Relaxed structures from a DFT study of S at the Σ11 (113)[1-10] symmetric tilt grain boundary in fcc Rh

They can include metastable forms and reference structures, such as a clean host or a free molecule. Learned potentials proposed many of the starting structures, and made any amorphous part.

A bicrystal and its third vector (Rh168S), relaxed in r2SCAN:
169
Lattice="9.4061 4.4566 0 0 8.9132 0 0 0 27.848" pbc="T T T"
Rh 1.342 3.246 0
Rh 4.03 3.246 0
Rh 6.717 3.245 0
Rh 2.686 7.701 0
Rh 5.374 7.702 0
Rh 8.061 7.701 0
Rh 9.405 12.158 0
Rh 1.343 5.676 1.267
Rh 4.029 5.676 1.267
Rh 6.716 5.675 1.268
Rh 9.405 5.676 1.268
Rh 2.686 10.133 1.267
Rh 5.374 10.133 1.268
Rh 8.062 10.132 1.268
Rh 0 3.659 2.326
Rh 2.686 3.659 2.326
Rh 5.372 3.659 2.326
Rh 1.343 8.116 2.326
Rh 4.03 8.116 2.326
Rh 6.718 8.115 2.324
Rh 8.06 12.572 2.324
Rh 1.342 1.637 3.507
Rh 0 6.093 3.509
Rh 2.686 6.094 3.509
Rh 5.373 6.093 3.509
Rh 8.06 6.093 3.507
Rh 4.031 10.55 3.507
Rh 6.718 10.549 3.506
Rh 1.343 4.059 4.647
Rh 4.03 4.059 4.647
Rh 6.718 4.059 4.642
Rh -0.001 8.516 4.642
Rh 2.686 8.516 4.646
Rh 5.373 8.516 4.642
Rh 8.06 8.516 4.642
Rh 2.686 2.035 5.79
Rh 1.343 6.493 5.793
Rh 4.029 6.493 5.793
Rh 6.714 6.491 5.789
Rh 9.404 6.492 5.789
Rh 5.374 10.949 5.789
Rh 8.064 10.948 5.79
Rh 0 4.468 6.939
Rh 2.686 4.468 6.938
Rh 5.373 4.468 6.938
Rh 8.062 4.468 6.935
Rh 1.342 8.924 6.937
Rh 4.03 8.924 6.937
Rh 6.716 8.924 6.935
Rh 1.337 2.439 8.078
Rh 4.035 2.439 8.078
Rh 0.001 6.901 8.086
Rh 2.686 6.898 8.087
Rh 5.371 6.901 8.086
Rh 8.052 6.899 8.07
Rh 6.726 11.355 8.07
Rh 1.34 4.872 9.236
Rh 4.033 4.872 9.236
Rh 6.723 4.878 9.228
Rh 9.402 4.873 9.228
Rh 2.686 9.322 9.223
Rh 5.377 9.33 9.228
Rh 8.055 9.335 9.228
Rh 2.686 2.82 10.332
Rh 5.387 2.846 10.343
Rh 9.39 7.303 10.343
Rh 1.337 7.294 10.381
Rh 4.035 7.294 10.381
Rh 6.719 7.308 10.372
Rh 8.058 11.764 10.372
Rh 1.337 0.798 11.533
Rh 2.686 5.299 11.497
Rh 5.41 5.288 11.535
Rh 4.035 9.711 11.533
Rh 9.368 9.744 11.535
Rh 8.061 5.293 11.56
Rh 6.717 9.75 11.56
Rh 1.257 3.165 12.588
Rh 4.115 3.164 12.589
Rh 6.73 3.269 12.638
Rh 5.392 7.736 12.626
Rh 8.049 7.725 12.638
Rh 2.686 7.754 12.625
Rh 9.387 12.193 12.626
S 2.686 4.191 13.926
Rh 6.73 5.687 13.922
Rh 9.374 5.65 13.922
Rh 1.246 5.83 13.923
Rh 4.127 5.83 13.923
Rh 2.686 10.068 13.923
Rh 5.404 10.107 13.922
Rh 8.048 10.144 13.922
Rh 6.73 3.269 15.21
Rh 5.392 7.736 15.222
Rh 8.048 7.726 15.21
Rh 2.686 7.753 15.223
Rh 9.386 12.192 15.222
Rh 1.255 3.162 15.258
Rh 4.117 3.163 15.258
Rh 1.337 0.797 16.314
Rh 2.686 5.299 16.348
Rh 5.411 5.289 16.311
Rh 8.062 5.294 16.285
Rh 4.036 9.71 16.314
Rh 9.368 9.745 16.311
Rh 6.717 9.751 16.285
Rh 2.687 2.819 17.513
Rh 5.389 2.846 17.503
Rh 1.337 7.293 17.465
Rh 4.036 7.293 17.465
Rh 6.72 7.308 17.475
Rh 9.391 7.302 17.503
Rh 8.059 11.764 17.475
Rh 1.34 4.871 18.612
Rh 4.033 4.871 18.612
Rh 6.723 4.876 18.619
Rh 9.402 4.871 18.62
Rh 2.686 9.32 18.625
Rh 5.377 9.328 18.62
Rh 8.056 9.333 18.619
Rh 1.338 2.439 19.768
Rh 4.035 2.439 19.768
Rh 0.001 6.901 19.761
Rh 2.686 6.898 19.76
Rh 5.372 6.901 19.761
Rh 8.052 6.899 19.777
Rh 6.727 11.355 19.777
Rh 0 4.468 20.908
Rh 2.686 4.467 20.909
Rh 5.372 4.468 20.908
Rh 8.062 4.467 20.912
Rh 1.342 8.924 20.911
Rh 4.03 8.924 20.911
Rh 6.717 8.924 20.912
Rh 2.686 2.034 22.057
Rh 1.343 6.493 22.055
Rh 4.029 6.493 22.054
Rh 6.714 6.49 22.058
Rh 9.404 6.491 22.058
Rh 5.375 10.948 22.058
Rh 8.064 10.947 22.058
Rh 1.343 4.061 23.2
Rh 4.029 4.061 23.2
Rh 6.718 4.06 23.205
Rh -0.001 8.517 23.205
Rh 2.686 8.518 23.202
Rh 5.373 8.517 23.205
Rh 8.06 8.516 23.205
Rh 1.342 1.636 24.341
Rh 2.686 6.093 24.339
Rh 5.373 6.092 24.34
Rh 8.06 6.092 24.342
Rh 4.03 10.55 24.341
Rh 6.718 10.549 24.342
Rh 9.405 10.549 24.34
Rh 0 3.658 25.522
Rh 2.686 3.658 25.522
Rh 5.372 3.658 25.522
Rh 1.342 8.115 25.522
Rh 4.03 8.115 25.522
Rh 6.718 8.114 25.524
Rh 8.06 12.57 25.524
Rh 1.343 5.676 26.581
Rh 4.029 5.676 26.581
Rh 6.716 5.675 26.58
Rh 9.405 5.676 26.58
Rh 2.686 10.133 26.581
Rh 5.374 10.133 26.58
Rh 8.062 10.132 26.58

A bicrystal and its third vector (Rh72S), relaxed in r2SCAN:
73
Lattice="4.0312 4.4566 -0.0001 -4.0312 4.4566 -0.0001 -0.0002 -0.0006 28.0309" pbc="T T T"
Rh -1.343 3.238 0.001
Rh 1.344 3.237 0.001
Rh 0.001 7.694 0.001
Rh 0.001 1.211 1.267
Rh -1.343 5.667 1.267
Rh 1.344 5.668 1.267
Rh 2.688 3.649 2.327
Rh -2.687 3.65 2.328
Rh 0 3.65 2.328
Rh -1.343 1.627 3.509
Rh 1.343 1.627 3.509
Rh 0.002 6.084 3.51
Rh -1.343 4.052 4.645
Rh 1.343 4.051 4.646
Rh 0.001 8.508 4.646
Rh 0.004 2.026 5.793
Rh -1.343 6.484 5.795
Rh 1.341 6.483 5.793
Rh -2.689 4.46 6.942
Rh 0.002 4.46 6.942
Rh 2.688 4.459 6.94
Rh -1.343 2.432 8.061
Rh 1.34 2.434 8.087
Rh 0.004 6.891 8.087
Rh -0.003 0.405 9.241
Rh -1.344 4.86 9.225
Rh 1.347 4.862 9.241
Rh -1.344 7.282 10.349
Rh -0.008 2.835 10.358
Rh 1.352 7.291 10.358
Rh -2.666 5.267 11.535
Rh -0.021 5.268 11.536
Rh 2.688 5.313 11.516
Rh 1.273 3.195 12.617
Rh 0.071 7.652 12.617
Rh -1.344 3.292 12.681
Rh 0.077 1.312 14.016
S 2.687 4.125 14.018
Rh -1.344 5.594 14.016
Rh 1.268 5.77 14.015
Rh 1.272 3.194 15.416
Rh -1.345 3.291 15.351
Rh 0.07 7.651 15.417
Rh -2.667 5.266 16.498
Rh -0.021 5.266 16.497
Rh 2.687 5.312 16.517
Rh -0.009 2.834 17.675
Rh -1.344 7.281 17.684
Rh 1.352 7.29 17.675
Rh -0.004 0.405 18.792
Rh -1.344 4.859 18.809
Rh 1.347 4.861 18.792
Rh 1.34 2.433 19.946
Rh 0.003 6.89 19.946
Rh -1.344 2.431 19.972
Rh -2.689 4.46 21.091
Rh 0.002 4.46 21.091
Rh 2.687 4.458 21.093
Rh 0.003 2.026 22.24
Rh -1.344 6.483 22.238
Rh 1.34 6.482 22.24
Rh -1.344 4.051 23.389
Rh 1.343 4.05 23.387
Rh 0.001 8.507 23.387
Rh -1.344 1.626 24.524
Rh 1.342 1.626 24.524
Rh 0.002 6.083 24.524
Rh -2.687 3.649 25.705
Rh 0 3.649 25.705
Rh 2.688 3.648 25.706
Rh 0.001 1.21 26.766
Rh -1.343 5.666 26.766
Rh 1.344 5.666 26.766
